Relaxed point defects in Y2Ge2O7 (P43212)

Each is one defect in a periodic cell, named by the atoms that it adds and removes. Nearby atoms may have rearranged, and its site needn't be the most stable one. Unless it was free, the lattice is the bulk crystal's, which may come from another functional.

One O vacancy (Ge16O55Y16), relaxed in r2SCAN:
87
Lattice="6.8138 6.8138 0 -6.8138 6.8138 0 0 13.6276 12.4113" pbc="T T T"
O -2.04 4.774 0
O 0.851 11.51 0.549
O 0.991 4.698 0.581
O -4.502 7.217 0.877
O 2.308 7.28 0.893
Ge -2.361 10.923 1.334
Y 1.014 2.576 1.422
Y 0.994 9.391 1.419
Ge 1.063 6.165 1.514
O -3.623 9.702 1.522
O 3.19 9.752 1.549
Ge 1.025 12.966 1.495
O -0.202 7.356 1.567
Ge 4.46 10.937 1.618
O -0.203 14.192 1.558
Y -2.395 7.698 1.657
Y 4.415 7.72 1.683
O -1.128 9.823 2.101
O 5.711 9.82 2.221
O -2.428 12.362 2.362
O -2.419 5.586 2.549
O 1.387 5.534 3.138
O 1.333 12.289 3.101
O 1.254 9.277 3.659
O 1.264 16.076 3.66
O -2.969 7.936 3.982
O -2.994 14.738 3.972
Y -0.861 9.247 4.507
Y -0.839 16.042 4.533
Ge -4.08 9.194 4.584
Ge 2.726 9.196 4.585
O -2.884 10.448 4.632
O 3.938 10.442 4.636
O -0.535 13.84 4.643
O -0.513 7.05 4.697
Y -2.563 12.613 4.705
Ge 0.672 12.588 4.722
Ge -6.121 12.613 4.75
Y 4.264 12.641 4.775
O -0.437 11.335 5.331
O -0.417 18.151 5.319
O 2.146 12.671 5.644
O -4.642 12.655 5.669
O 2.081 8.895 6.206
O 2.082 15.71 6.206
O -0.973 8.985 6.742
O -0.957 15.774 6.767
O -2.293 13.191 7.08
O 4.523 13.211 7.092
Y -0.987 17.891 7.636
Y -1.015 11.064 7.706
Ge -1.04 14.3 7.689
Ge 5.799 14.321 7.661
O 0.236 19.928 7.714
O 0.213 13.092 7.768
Ge -4.431 16.354 7.827
Ge 2.38 16.361 7.827
O -3.185 17.565 7.775
O 3.634 17.558 7.779
Y 2.414 12.789 7.878
Y 2.433 19.581 7.904
O 1.111 10.634 8.44
O 1.123 17.472 8.429
O -4.351 14.882 8.752
O 2.448 14.892 8.752
O -1.338 14.961 9.31
O -1.28 21.829 9.274
O -1.228 18.023 9.862
O 5.549 18.014 10.049
O -3.808 19.338 10.19
O 3.01 19.313 10.31
Y -5.908 18.043 10.728
Y 0.884 18.046 10.754
Ge -2.691 18.088 10.794
O 0.542 20.24 10.844
O 0.564 13.425 10.853
Ge -0.661 14.653 10.917
O -3.876 16.818 10.863
O 2.889 16.818 10.889
Ge -0.649 21.505 10.897
Y 2.576 14.642 10.989
Y 2.577 21.435 10.992
Ge 4.109 18.081 11.077
O 0.403 15.94 11.534
O 0.467 22.749 11.519
O -2.116 21.432 11.83
O 4.697 21.293 11.862
